Relaxed surfaces of MnO2 (Pnma)

Miller indices refer to the conventional cell with roughly a = 9.3 Å, b = 2.9 Å, c = 4.5 Å. A slab's termination, or an adsorbate's site, needn't be the most stable one. Unless it was free, the lattice is the bulk crystal's, which may come from another functional.

A (001) slab (12 Mn and 24 O atoms), relaxed in r2SCAN+U:
36
Lattice="2.8632 0 0 0 9.2404 0 0 0 27.5186" pbc="T T F"
O 2.147 4.292 7.151
O 0.716 6.695 7.404
Mn 0.716 3.48 8.072
Mn 2.147 5.961 8.225
O 2.147 2.459 8.741
O 0.716 4.908 9.134
O 0.716 0.268 9.384
O 2.147 7.194 9.648
Mn 2.147 1.219 10.189
Mn 0.716 7.995 10.549
O 0.716 2.082 11.063
O 2.147 8.963 11.36
O 2.147 4.327 11.65
O 0.716 6.679 11.904
Mn 0.716 3.368 12.451
Mn 2.147 5.851 12.805
O 2.147 2.534 13.349
O 0.716 4.89 13.608
O 0.716 0.269 13.911
O 2.147 7.154 14.171
Mn 2.147 1.23 14.715
Mn 0.716 7.988 15.069
O 0.716 2.059 15.615
O 2.147 8.947 15.87
O 2.147 4.343 16.159
O 0.716 6.703 16.458
Mn 0.716 3.375 16.97
Mn 2.147 5.839 17.331
O 2.147 2.573 17.87
O 0.716 4.887 18.135
O 0.716 0.287 18.386
O 2.147 7.079 18.779
Mn 2.147 1.34 19.294
Mn 0.716 8.099 19.448
O 0.716 2.075 20.113
O 2.147 8.913 20.369

A (101) slab (12 Mn and 24 O atoms, net moment 0.6 μB), relaxed in r2SCAN+U:
36
Lattice="2.8632 0 0 0 10.2866 0 0 0 25.6391" pbc="T T F"
O 0.716 8.684 7.237
O 0.716 1.831 7.793
O 2.147 6.44 7.973
Mn 2.147 3.015 8.211
O 0.716 4.196 8.328
Mn 2.147 8.325 8.297
O 2.147 10.106 9.029
Mn 0.716 5.99 9.132
Mn 0.716 0.895 9.492
O 0.716 7.781 9.532
O 2.147 2.145 9.842
O 2.147 5.53 10.291
O 0.716 0.35 11.269
O 0.716 3.789 11.816
Mn 2.147 5.006 12.095
O 2.147 8.434 12.059
Mn 2.147 0.022 12.452
O 0.716 6.153 12.548
O 2.147 1.791 13.091
Mn 0.716 7.922 13.187
Mn 0.716 2.938 13.544
O 0.716 9.797 13.58
O 2.147 4.155 13.823
O 2.147 7.594 14.37
O 0.716 2.414 15.348
O 0.716 5.799 15.797
O 2.147 0.163 16.107
Mn 2.147 7.049 16.147
Mn 2.147 1.954 16.507
O 0.716 8.125 16.61
O 2.147 3.748 17.311
Mn 0.716 9.906 17.342
Mn 0.716 4.929 17.429
O 0.716 1.504 17.666
O 2.147 6.113 17.846
O 2.147 9.547 18.402

A (102) slab (20 Mn and 40 O atoms, net moment 1 μB), relaxed in r2SCAN+U with the first 24 atoms held:
60
Lattice="2.8632 0 0 0 19.0255 0 0 0 26.4443" pbc="T T F"
Mn 2.147 8.412 11.28
O 2.147 2.068 11.37
O 0.716 12.277 11.531
Mn 0.716 5.933 11.621
Mn 2.147 13.376 12.127
O 2.147 10.031 12.246
O 0.716 7.713 12.316
O 0.716 19.004 12.377
O 2.147 5.39 12.718
O 2.147 16.682 12.78
O 0.716 14.364 12.85
Mn 0.716 11.019 12.969
Mn 2.147 18.462 13.475
O 2.147 12.118 13.565
O 0.716 3.301 13.726
Mn 0.716 15.983 13.816
Mn 2.147 4.4 14.322
O 2.147 1.055 14.441
O 0.716 17.762 14.511
O 0.716 10.029 14.573
O 2.147 15.44 14.914
O 0.716 5.388 15.046
O 2.147 7.706 14.975
Mn 0.716 2.043 15.164
O 0.716 11.223 7.149
O 2.147 8.93 7.884
Mn 2.147 12.217 7.889
O 0.716 17.939 8.039
O 0.716 13.336 8.338
O 2.147 15.602 8.367
Mn 0.716 9.824 8.533
Mn 2.147 17.388 9.023
O 2.147 11.028 9.215
O 0.716 2.254 9.308
Mn 0.716 14.937 9.427
Mn 2.147 3.304 9.988
O 0.716 16.651 10.134
O 2.147 19.02 10.058
O 0.716 8.92 10.187
O 0.716 4.4 10.478
O 2.147 14.326 10.505
O 2.147 6.625 10.585
Mn 0.716 0.936 10.759
Mn 2.147 9.408 15.653
O 2.147 3.135 15.767
O 0.716 13.39 15.844
Mn 0.716 6.965 16.083
Mn 2.147 14.47 16.512
O 0.716 8.767 16.724
O 0.716 1.131 16.829
O 2.147 10.998 16.779
O 2.147 6.437 17.083
O 2.147 17.721 17.146
Mn 0.716 12.096 17.215
O 0.716 15.401 17.262
Mn 2.147 0.36 17.77
O 2.147 13.15 17.915
Mn 0.716 16.968 18.315
O 0.716 18.864 18.883
O 2.147 16.483 19.3
